Relaxed structures from a DFT study of interstitial K at the coherent twin boundary on (111) in Ge (Fd-3m)

They can include metastable forms, forms that only their symmetry keeps from distorting, and reference structures, such as a clean host or a free molecule. Many lattices were held, and may come from another functional. Learned potentials proposed many of the starting structures, and made any amorphous part.

A periodic cell with the fault and a point defect at one site (240 Ge and 1 K atoms, charge +1), relaxed in r2SCAN:
241
Lattice="12.0491 -6.9566 0 0 13.9131 0 0 0 32.8123" pbc="T T T"
Ge 6.021 -3.476 2.422
Ge 10.04 -3.477 2.43
Ge 0 0 2.442
Ge 4.018 0.001 2.43
Ge 8.033 0 2.415
Ge 2.01 3.479 2.43
Ge 6.029 3.481 2.422
Ge 10.041 3.477 2.43
Ge 0 6.952 2.422
Ge 4.017 6.957 2.415
Ge 8.032 6.957 2.43
Ge 2.008 10.433 2.43
Ge 8.027 -4.633 3.234
Ge 2.013 -1.161 3.249
Ge 6.03 -1.157 3.235
Ge 10.037 -1.156 3.235
Ge 0.001 2.324 3.249
Ge 4.024 2.323 3.234
Ge 8.033 2.314 3.235
Ge 2.014 5.801 3.235
Ge 6.021 5.8 3.235
Ge 10.038 5.795 3.249
Ge 0.001 9.268 3.234
Ge 4.018 9.27 3.235
Ge 8.02 -4.631 5.684
Ge 2.015 -1.164 5.706
Ge 6.038 -1.156 5.687
Ge 10.031 -1.149 5.687
Ge 0 2.327 5.706
Ge 4.029 2.326 5.684
Ge 8.029 2.305 5.687
Ge 2.018 5.807 5.687
Ge 6.011 5.8 5.687
Ge 10.034 5.793 5.706
Ge 0 9.261 5.685
Ge 4.02 9.262 5.687
Ge 10.025 -5.787 6.493
Ge 4.04 -2.332 6.487
Ge 8.038 -2.318 6.523
Ge 2.025 1.169 6.493
Ge 6.024 1.156 6.523
Ge 10.039 1.163 6.523
Ge 4.013 4.639 6.523
Ge 8.01 4.625 6.487
Ge 0 4.665 6.487
Ge 2.011 8.119 6.523
Ge 6.027 8.112 6.523
Ge 0.001 11.575 6.493
Ge 9.97 -5.755 8.955
Ge 4.163 -2.403 8.953
Ge 8.049 -2.311 9.004
Ge 6.024 1.143 9.004
Ge 2.08 1.201 8.955
Ge 10.027 1.169 9.004
Ge 4.002 4.646 9.004
Ge 7.888 4.554 8.953
Ge 0 4.806 8.953
Ge 2.023 8.125 9.004
Ge 6.026 8.099 9.004
Ge 0.001 11.512 8.956
Ge 7.999 -4.619 9.842
Ge 2.203 -1.273 9.771
Ge 4.049 2.337 9.842
Ge -0.001 2.544 9.771
Ge 9.846 5.685 9.772
Ge 0 9.237 9.842
Ge 6.063 -1.156 9.851
Ge 10.018 -1.127 9.851
Ge 8.015 2.284 9.851
Ge 2.03 5.829 9.851
Ge 5.985 5.8 9.851
Ge 4.033 9.24 9.851
K 0.001 0.001 10.661
Ge 8.038 -4.64 12.303
Ge 6.042 -1.169 12.309
Ge 10.041 -1.14 12.309
Ge 4.012 2.316 12.303
Ge 8.017 2.309 12.309
Ge 2.009 5.817 12.309
Ge 6.008 5.788 12.309
Ge 0.001 9.281 12.303
Ge 4.034 9.266 12.309
Ge 2.086 -1.204 12.369
Ge 0 2.408 12.369
Ge 9.965 5.754 12.369
Ge 6.033 -3.484 13.133
Ge 8.033 0 13.135
Ge 6.016 3.473 13.133
Ge 0 6.967 13.133
Ge 4.016 6.956 13.135
Ge 10.017 -3.446 13.153
Ge 4.056 0.004 13.152
Ge 10.025 3.442 13.152
Ge 2.031 3.51 13.152
Ge 7.993 6.961 13.152
Ge 2.024 10.398 13.153
Ge 12.048 6.956 13.361
Ge 6.027 -3.479 15.593
Ge 10.035 -3.467 15.609
Ge 4.03 0.001 15.609
Ge 8.033 0 15.596
Ge 2.016 3.489 15.609
Ge 6.024 3.478 15.593
Ge 10.035 3.467 15.609
Ge 0.001 6.958 15.593
Ge 4.017 6.957 15.596
Ge 8.02 6.957 15.609
Ge 2.015 10.423 15.609
Ge 0 0 15.769
Ge 10.009 -5.779 16.449
Ge 4.02 -2.321 16.417
Ge 8.025 -2.315 16.423
Ge 2.039 1.177 16.449
Ge 6.032 1.164 16.423
Ge 10.041 1.151 16.423
Ge 0 4.642 16.417
Ge 4.024 4.642 16.423
Ge 8.029 4.635 16.417
Ge 2.008 8.107 16.423
Ge 6.017 8.12 16.423
Ge 0 11.557 16.449
Ge 10.028 -5.79 18.899
Ge 4.018 -2.32 18.874
Ge 8.029 -2.317 18.879
Ge 2.021 1.167 18.899
Ge 6.029 1.162 18.879
Ge 10.041 1.155 18.879
Ge 0 4.639 18.874
Ge 4.021 4.64 18.879
Ge 8.031 4.637 18.874
Ge 2.008 8.111 18.879
Ge 6.021 8.118 18.879
Ge 0 11.58 18.899
Ge 8.021 -4.632 19.703
Ge 2.01 -1.162 19.691
Ge 6.022 -1.158 19.692
Ge 10.039 -1.163 19.692
Ge -0.001 2.322 19.691
Ge 4.027 2.325 19.703
Ge 8.035 2.319 19.692
Ge 2.009 5.794 19.692
Ge 6.026 5.799 19.692
Ge 10.037 5.795 19.692
Ge -0.001 9.262 19.703
Ge 4.013 9.275 19.692
Ge 2.01 -1.16 22.144
Ge 6.024 -1.158 22.144
Ge 10.041 -1.161 22.144
Ge 0.001 2.32 22.144
Ge 8.035 2.319 22.144
Ge 2.009 5.796 22.144
Ge 6.026 5.798 22.144
Ge 10.04 5.796 22.144
Ge 4.015 9.276 22.144
Ge 8.028 -4.635 22.152
Ge 4.022 2.322 22.152
Ge 0 9.27 22.152
Ge 6.02 -3.476 22.965
Ge 10.04 -3.479 22.962
Ge 0 0 22.957
Ge 4.016 0 22.962
Ge 8.032 0 22.96
Ge 2.009 3.478 22.962
Ge 6.028 3.48 22.965
Ge 10.041 3.477 22.962
Ge 0 6.951 22.965
Ge 4.016 6.956 22.96
Ge 8.032 6.957 22.962
Ge 2.007 10.434 22.962
Ge 6.023 -3.478 25.439
Ge 10.041 -3.479 25.437
Ge 0 -0.001 25.433
Ge 4.016 -0.001 25.437
Ge 8.032 0 25.436
Ge 2.008 3.478 25.437
Ge 6.026 3.478 25.439
Ge 10.041 3.478 25.437
Ge 0 6.955 25.439
Ge 4.016 6.956 25.435
Ge 8.033 6.956 25.437
Ge 2.008 10.435 25.437
Ge 8.034 -4.638 26.252
Ge 2.008 -1.159 26.253
Ge 6.025 -1.159 26.253
Ge 10.041 -1.16 26.253
Ge 0.001 2.318 26.252
Ge 4.017 2.319 26.252
Ge 8.034 2.318 26.253
Ge 2.01 5.797 26.253
Ge 6.025 5.798 26.254
Ge 10.042 5.798 26.253
Ge 0.001 9.276 26.252
Ge 4.017 9.275 26.254
Ge 8.033 -4.639 28.704
Ge 2.007 -1.159 28.705
Ge 6.024 -1.16 28.705
Ge 10.04 -1.16 28.705
Ge 0 2.317 28.705
Ge 4.015 2.318 28.704
Ge 8.032 2.318 28.705
Ge 2.008 5.796 28.705
Ge 6.024 5.797 28.705
Ge 10.042 5.797 28.705
Ge -0.001 9.276 28.704
Ge 4.016 9.275 28.705
Ge 10.042 -5.798 29.519
Ge 4.016 -2.318 29.516
Ge 8.033 -2.32 29.516
Ge 2.008 1.159 29.519
Ge 6.024 1.16 29.516
Ge 10.042 1.16 29.516
Ge 0.001 4.636 29.516
Ge 4.017 4.637 29.516
Ge 8.034 4.638 29.516
Ge 2.008 8.117 29.516
Ge 6.026 8.116 29.516
Ge 0 11.595 29.519
Ge 10.042 -5.798 31.975
Ge 4.015 -2.318 31.97
Ge 8.033 -2.321 31.97
Ge 2.007 1.159 31.975
Ge 6.023 1.16 31.97
Ge 10.042 1.16 31.97
Ge 0 4.635 31.97
Ge 4.016 4.636 31.97
Ge 8.035 4.638 31.97
Ge 2.007 8.117 31.97
Ge 6.026 8.116 31.97
Ge 0 11.595 31.976
Ge 6.023 -3.477 32.781
Ge 10.042 -3.478 32.786
Ge 0.001 0 32.795
Ge 4.017 0 32.787
Ge 8.033 0 32.776
Ge 2.009 3.478 32.787
Ge 6.027 3.48 32.781
Ge 10.042 3.479 32.786
Ge 0.001 6.954 32.781
Ge 4.017 6.957 32.776
Ge 8.034 6.957 32.786
Ge 2.009 10.435 32.787

A periodic cell with the fault and a point defect at one site (240 Ge and 1 K atoms, charge +1), relaxed in r2SCAN:
241
Lattice="12.0491 -6.9566 0 0 13.9131 0 0 0 32.8123" pbc="T T T"
Ge 6.008 -3.468 2.422
Ge 10.04 -3.474 2.436
Ge 0.001 0 2.446
Ge 4.022 0 2.436
Ge 8.034 0 2.439
Ge 2.011 3.482 2.436
Ge 6.043 3.488 2.422
Ge 10.039 3.474 2.436
Ge 0.001 6.937 2.422
Ge 4.017 6.957 2.439
Ge 8.029 6.956 2.437
Ge 2.011 10.431 2.436
Ge 8.015 -4.626 3.219
Ge 4.037 2.33 3.218
Ge 0.001 9.254 3.219
Ge 2.014 -1.161 3.253
Ge 6.027 -1.156 3.259
Ge 10.039 -1.16 3.259
Ge 0.002 2.324 3.253
Ge 8.036 2.317 3.259
Ge 2.013 5.797 3.259
Ge 6.025 5.801 3.259
Ge 10.039 5.795 3.253
Ge 4.016 9.274 3.259
Ge 7.928 -4.577 5.663
Ge 2.037 -1.176 5.706
Ge 10.033 -1.17 5.716
Ge 6.019 -1.147 5.716
Ge 8.046 2.318 5.716
Ge 0 2.353 5.705
Ge 4.121 2.38 5.662
Ge 2.016 5.787 5.716
Ge 6.03 5.809 5.716
Ge 10.012 5.781 5.706
Ge 0 9.155 5.663
Ge 4.003 9.274 5.716
Ge 9.894 -5.71 6.492
Ge 2.156 1.246 6.492
Ge 0.001 11.425 6.492
Ge 4.032 -2.326 6.551
Ge 8.019 -2.296 6.551
Ge 10.03 1.136 6.551
Ge 6.052 1.163 6.551
Ge 8.02 4.631 6.552
Ge 0.001 4.655 6.551
Ge 4.032 4.661 6.551
Ge 2.021 8.093 6.551
Ge 5.999 8.119 6.551
K 0 0.001 7.793
Ge 4.03 -2.326 9.031
Ge 8.018 -2.295 9.031
Ge 10.029 1.136 9.031
Ge 6.052 1.162 9.031
Ge 8.02 4.631 9.031
Ge 0 4.655 9.031
Ge 4.032 4.662 9.031
Ge 2.021 8.093 9.031
Ge 5.998 8.119 9.031
Ge 9.893 -5.709 9.091
Ge 2.158 1.247 9.089
Ge 0.001 11.424 9.091
Ge 7.927 -4.576 9.919
Ge 2.036 -1.174 9.877
Ge 10.033 -1.169 9.866
Ge 6.018 -1.147 9.866
Ge 8.045 2.318 9.866
Ge 0 2.353 9.877
Ge 4.122 2.381 9.919
Ge 2.015 5.787 9.866
Ge 6.03 5.81 9.866
Ge 10.012 5.782 9.877
Ge 0 9.154 9.919
Ge 4.003 9.275 9.866
Ge 2.012 -1.161 12.33
Ge 6.026 -1.156 12.323
Ge 10.039 -1.159 12.323
Ge 0 2.324 12.33
Ge 8.035 2.317 12.323
Ge 2.012 5.797 12.322
Ge 6.024 5.801 12.323
Ge 10.038 5.796 12.329
Ge 4.015 9.274 12.323
Ge 8.014 -4.626 12.363
Ge 4.036 2.33 12.363
Ge 0.001 9.255 12.363
Ge 10.038 -3.474 13.146
Ge 0 0 13.137
Ge 4.021 0 13.146
Ge 8.033 0 13.143
Ge 2.01 3.483 13.146
Ge 10.038 3.475 13.146
Ge 4.016 6.957 13.142
Ge 8.028 6.957 13.146
Ge 2.01 10.432 13.146
Ge 6.007 -3.468 13.16
Ge 6.041 3.488 13.16
Ge 0 6.937 13.16
Ge 6.017 -3.473 15.612
Ge 10.04 -3.478 15.603
Ge 0 0 15.596
Ge 4.017 0.001 15.603
Ge 8.033 0 15.6
Ge 2.009 3.479 15.603
Ge 6.033 3.483 15.612
Ge 10.041 3.478 15.603
Ge 0 6.947 15.612
Ge 4.017 6.957 15.6
Ge 8.032 6.957 15.603
Ge 2.008 10.434 15.603
Ge 10.041 -5.798 16.415
Ge 4.011 -2.316 16.425
Ge 8.031 -2.318 16.417
Ge 2.007 1.159 16.415
Ge 6.026 1.16 16.417
Ge 10.04 1.157 16.417
Ge -0.001 4.631 16.425
Ge 4.017 4.638 16.417
Ge 8.037 4.641 16.425
Ge 2.008 8.114 16.417
Ge 6.022 8.117 16.417
Ge -0.001 11.595 16.414
Ge 10.041 -5.798 18.872
Ge 4.014 -2.318 18.879
Ge 8.033 -2.319 18.874
Ge 2.008 1.159 18.872
Ge 6.025 1.159 18.874
Ge 10.041 1.159 18.874
Ge 0 4.635 18.879
Ge 4.016 4.638 18.873
Ge 8.035 4.639 18.879
Ge 2.008 8.116 18.873
Ge 6.024 8.116 18.874
Ge 0 11.595 18.872
Ge 8.032 -4.639 19.686
Ge 2.006 -1.159 19.689
Ge 6.024 -1.16 19.688
Ge 10.04 -1.16 19.688
Ge -0.001 2.316 19.689
Ge 4.015 2.318 19.686
Ge 8.032 2.318 19.688
Ge 2.008 5.796 19.688
Ge 6.024 5.797 19.688
Ge 10.042 5.797 19.689
Ge -0.001 9.275 19.686
Ge 4.015 9.275 19.688
Ge 8.034 -4.638 22.14
Ge 2.008 -1.159 22.142
Ge 6.025 -1.159 22.141
Ge 10.041 -1.159 22.141
Ge 0 2.318 22.142
Ge 4.016 2.319 22.14
Ge 8.033 2.319 22.141
Ge 2.009 5.797 22.141
Ge 6.025 5.797 22.141
Ge 10.042 5.797 22.142
Ge 0 9.276 22.14
Ge 4.017 9.275 22.141
Ge 6.025 -3.479 22.958
Ge 10.04 -3.479 22.959
Ge -0.001 -0.001 22.959
Ge 4.016 -0.001 22.958
Ge 8.032 -0.001 22.959
Ge 2.008 3.477 22.958
Ge 6.024 3.477 22.958
Ge 10.041 3.478 22.958
Ge 0 6.956 22.958
Ge 4.016 6.956 22.959
Ge 8.032 6.956 22.958
Ge 2.008 10.434 22.958
Ge 6.024 -3.479 25.435
Ge 10.04 -3.479 25.435
Ge 0 -0.001 25.434
Ge 4.016 -0.001 25.435
Ge 8.032 -0.001 25.435
Ge 2.008 3.477 25.435
Ge 6.024 3.477 25.435
Ge 10.041 3.478 25.435
Ge 0 6.956 25.435
Ge 4.016 6.956 25.435
Ge 8.033 6.956 25.435
Ge 2.007 10.434 25.435
Ge 8.034 -4.638 26.254
Ge 2.008 -1.159 26.251
Ge 6.025 -1.16 26.252
Ge 10.041 -1.16 26.253
Ge 0 2.318 26.252
Ge 4.017 2.318 26.254
Ge 8.034 2.318 26.252
Ge 2.009 5.797 26.252
Ge 6.025 5.797 26.252
Ge 10.042 5.797 26.252
Ge 0.001 9.275 26.254
Ge 4.017 9.275 26.253
Ge 6.024 -1.161 28.706
Ge 10.041 -1.161 28.706
Ge 0 2.316 28.704
Ge 4.016 2.317 28.708
Ge 8.033 2.318 28.706
Ge 2.008 5.796 28.706
Ge 6.024 5.796 28.706
Ge 10.042 5.797 28.705
Ge 0 9.275 28.708
Ge 4.016 9.274 28.706
Ge 8.033 9.274 28.708
Ge 2.006 12.753 28.704
Ge 10.042 -5.798 29.522
Ge 4.014 -2.318 29.515
Ge 8.033 -2.319 29.52
Ge 2.008 1.158 29.522
Ge 6.025 1.158 29.52
Ge 10.041 1.158 29.52
Ge 0.001 4.634 29.515
Ge 4.017 4.637 29.52
Ge 8.036 4.638 29.515
Ge 2.009 8.115 29.52
Ge 6.025 8.115 29.521
Ge 0.001 11.594 29.522
Ge 10.042 -5.799 31.98
Ge 4.012 -2.317 31.969
Ge 8.032 -2.319 31.977
Ge 2.008 1.158 31.979
Ge 6.026 1.159 31.977
Ge 10.041 1.157 31.977
Ge 0.001 4.631 31.969
Ge 4.018 4.638 31.977
Ge 8.038 4.64 31.97
Ge 2.009 8.114 31.977
Ge 6.024 8.116 31.977
Ge 0 11.594 31.979
Ge 6.018 -3.474 32.782
Ge 10.042 -3.479 32.791
Ge 0.001 0 32.799
Ge 4.018 0 32.791
Ge 8.034 -0.001 32.794
Ge 2.01 3.478 32.791
Ge 6.034 3.482 32.781
Ge 10.042 3.477 32.791
Ge 0.001 6.947 32.782
Ge 4.018 6.956 32.794
Ge 8.034 6.957 32.791
Ge 2.009 10.434 32.791

A periodic cell with the fault and a point defect at one site (240 Ge and 1 K atoms, charge +1), relaxed in r2SCAN:
241
Lattice="12.0491 -6.9566 0 0 13.9131 0 0 0 32.8123" pbc="T T T"
Ge 10.03 -3.472 2.423
Ge 4.02 -0.002 2.434
Ge 8.033 0.003 2.434
Ge 12.048 -0.001 2.434
Ge 2.009 3.481 2.434
Ge 6.037 3.485 2.423
Ge 10.044 3.477 2.434
Ge 4.019 6.955 2.434
Ge 8.034 6.959 2.434
Ge 12.048 6.955 2.434
Ge 2.009 10.422 2.424
Ge 6.023 10.434 2.434
Ge 8.031 -4.635 3.25
Ge 12.037 -4.63 3.227
Ge 6.028 -1.16 3.247
Ge 10.039 -1.157 3.25
Ge 4.031 2.327 3.227
Ge 8.037 2.321 3.25
Ge 2.009 5.8 3.247
Ge 6.029 5.8 3.25
Ge 10.04 5.796 3.247
Ge 0.002 9.272 3.25
Ge 4.018 9.272 3.25
Ge 2.01 12.739 3.227
Ge 8.027 -4.635 5.705
Ge 12.017 -4.62 5.676
Ge 6.031 -1.163 5.699
Ge 10.035 -1.156 5.705
Ge 4.048 2.337 5.675
Ge 8.038 2.322 5.705
Ge 2.008 5.805 5.699
Ge 6.03 5.801 5.705
Ge 10.034 5.793 5.699
Ge -0.001 9.269 5.705
Ge 4.016 9.269 5.705
Ge 2.008 12.717 5.676
Ge 2.009 1.16 6.355
Ge 4.028 -2.325 6.518
Ge 8.035 -2.319 6.535
Ge 6.037 1.154 6.518
Ge 10.041 1.16 6.534
Ge 8.032 4.638 6.535
Ge 12.039 4.631 6.518
Ge 0 4.651 6.518
Ge 4.018 4.651 6.518
Ge 2.008 8.118 6.535
Ge 6.025 8.117 6.534
Ge 10.03 8.111 6.518
Ge 2.009 1.161 8.778
Ge 8.024 -2.312 9.015
Ge 12.031 -2.282 8.995
Ge 6.064 1.159 8.995
Ge 10.041 1.16 9.015
Ge 8.042 4.644 9.015
Ge 12.028 4.605 8.995
Ge 4.035 4.675 8.995
Ge 2.008 8.107 9.015
Ge 6.024 8.118 9.015
Ge 10.001 8.115 8.995
Ge 4.038 11.562 8.995
Ge 8.014 -4.627 9.843
Ge 11.97 -4.592 9.786
Ge 6.017 -1.155 9.845
Ge 10.022 -1.149 9.843
Ge 8.049 2.33 9.843
Ge 12.048 2.299 9.843
Ge 4.094 2.365 9.785
Ge 2.007 5.791 9.845
Ge 6.041 5.808 9.843
Ge 10.046 5.801 9.845
Ge 4.015 9.256 9.843
Ge 2.007 12.664 9.786
K 2.006 1.16 11.474
Ge 6.054 -1.176 12.306
Ge 10.022 -1.125 12.301
Ge 8.069 2.318 12.3
Ge 12.027 2.288 12.301
Ge 2.007 5.835 12.306
Ge 6.041 5.832 12.3
Ge 10.009 5.781 12.306
Ge 4.036 9.245 12.301
Ge 7.994 9.275 12.301
Ge 11.858 -4.526 12.387
Ge 4.204 2.43 12.386
Ge 2.007 12.536 12.388
Ge 8.029 0.017 13.141
Ge 12.034 -0.009 13.141
Ge 10.054 3.473 13.141
Ge 4.028 6.947 13.141
Ge 8.033 6.973 13.141
Ge 6.007 10.429 13.141
Ge 9.896 -3.395 13.197
Ge 4.085 -0.039 13.194
Ge 2.006 3.561 13.194
Ge 6.165 3.561 13.195
Ge 11.976 6.917 13.194
Ge 2.006 10.271 13.197
Ge 10.019 -3.465 15.644
Ge 4.031 -0.008 15.636
Ge 8.035 0.003 15.602
Ge 12.045 0.001 15.601
Ge 2.007 3.496 15.636
Ge 6.045 3.491 15.643
Ge 10.041 3.476 15.601
Ge 12.034 6.949 15.636
Ge 4.019 6.958 15.602
Ge 8.03 6.96 15.601
Ge 2.008 10.411 15.644
Ge 6.023 10.432 15.601
Ge 8.013 -2.308 16.443
Ge 12.039 -2.309 16.436
Ge 2.007 1.16 16.416
Ge 6.036 1.163 16.435
Ge 10.04 1.16 16.423
Ge 4.024 4.647 16.435
Ge 8.05 4.649 16.442
Ge 12.044 4.626 16.435
Ge 2.007 8.094 16.443
Ge 6.023 8.116 16.423
Ge 10.027 8.119 16.435
Ge 4.019 11.582 16.435
Ge 10.036 -5.793 18.89
Ge 8.023 -2.313 18.895
Ge 12.044 -2.316 18.89
Ge 2.008 1.16 18.875
Ge 6.029 1.163 18.89
Ge 10.041 1.16 18.881
Ge 4.022 4.64 18.889
Ge 8.042 4.643 18.895
Ge 2.008 8.106 18.895
Ge 6.025 8.116 18.881
Ge 0.001 11.589 18.89
Ge 4.016 11.589 18.89
Ge 8.028 -4.635 19.701
Ge 2.008 -1.159 19.694
Ge 6.018 -1.156 19.705
Ge 10.035 -1.157 19.701
Ge 0 2.319 19.694
Ge 4.015 2.318 19.694
Ge 8.037 2.321 19.7
Ge 2.008 5.79 19.704
Ge 6.028 5.8 19.7
Ge 10.046 5.8 19.705
Ge 0 9.27 19.701
Ge 4.016 9.27 19.7
Ge 2.009 -1.159 22.148
Ge 0.002 2.319 22.148
Ge 4.017 2.319 22.147
Ge 8.032 -4.636 22.152
Ge 6.023 -1.157 22.155
Ge 10.04 -1.158 22.152
Ge 8.036 2.32 22.152
Ge 2.009 5.794 22.155
Ge 6.027 5.799 22.152
Ge 10.045 5.799 22.155
Ge 0.001 9.274 22.152
Ge 4.017 9.274 22.152
Ge 6.024 -3.478 22.968
Ge 10.041 -3.479 22.966
Ge 0.003 0.001 22.967
Ge 4.014 0.001 22.968
Ge 8.032 0.001 22.969
Ge 2.009 3.475 22.968
Ge 6.025 3.478 22.964
Ge 10.043 3.478 22.969
Ge 0 6.955 22.968
Ge 4.017 6.955 22.968
Ge 8.034 6.957 22.968
Ge 2.009 10.435 22.966
Ge 6.025 -3.479 25.443
Ge 10.042 -3.479 25.441
Ge 0.002 0 25.442
Ge 4.016 0 25.442
Ge 8.033 0 25.443
Ge 2.009 3.476 25.442
Ge 6.025 3.478 25.44
Ge 10.042 3.478 25.443
Ge 0.001 6.956 25.443
Ge 4.017 6.956 25.443
Ge 8.034 6.956 25.443
Ge 2.009 10.435 25.441
Ge 8.035 -4.637 26.258
Ge 2.01 -1.16 26.259
Ge 6.025 -1.159 26.257
Ge 10.042 -1.16 26.258
Ge 0.002 2.319 26.259
Ge 4.018 2.319 26.259
Ge 8.034 2.319 26.258
Ge 2.01 5.796 26.257
Ge 6.027 5.797 26.258
Ge 10.044 5.798 26.257
Ge 0.002 9.275 26.258
Ge 4.018 9.275 26.258
Ge 8.033 -4.638 28.71
Ge 2.009 -1.16 28.711
Ge 6.024 -1.159 28.709
Ge 10.041 -1.16 28.71
Ge 0.001 2.318 28.711
Ge 4.017 2.318 28.711
Ge 8.033 2.319 28.71
Ge 2.009 5.795 28.709
Ge 6.026 5.796 28.71
Ge 10.043 5.797 28.709
Ge 0.001 9.274 28.71
Ge 4.017 9.274 28.71
Ge 10.042 -5.797 29.522
Ge 4.018 -2.319 29.522
Ge 8.032 -2.318 29.52
Ge 2.01 1.159 29.524
Ge 6.026 1.159 29.522
Ge 10.042 1.159 29.522
Ge 0.001 4.637 29.522
Ge 4.018 4.638 29.522
Ge 8.037 4.639 29.52
Ge 2.01 8.113 29.52
Ge 6.026 8.116 29.522
Ge 0.001 11.594 29.523
Ge 10.041 -5.797 31.977
Ge 4.017 -2.32 31.977
Ge 8.029 -2.317 31.974
Ge 2.009 1.159 31.979
Ge 6.026 1.16 31.977
Ge 10.041 1.159 31.977
Ge 0 4.637 31.977
Ge 4.018 4.638 31.977
Ge 8.038 4.64 31.974
Ge 2.009 8.111 31.974
Ge 6.025 8.115 31.977
Ge 0.001 11.593 31.977
Ge 6.025 -3.479 32.791
Ge 10.037 -3.475 32.783
Ge 0.001 -0.001 32.791
Ge 4.019 0 32.791
Ge 8.034 0.001 32.791
Ge 2.009 3.479 32.791
Ge 6.031 3.481 32.783
Ge 10.043 3.478 32.791
Ge 0 6.956 32.791
Ge 4.019 6.956 32.791
Ge 8.034 6.958 32.791
Ge 2.01 10.429 32.784
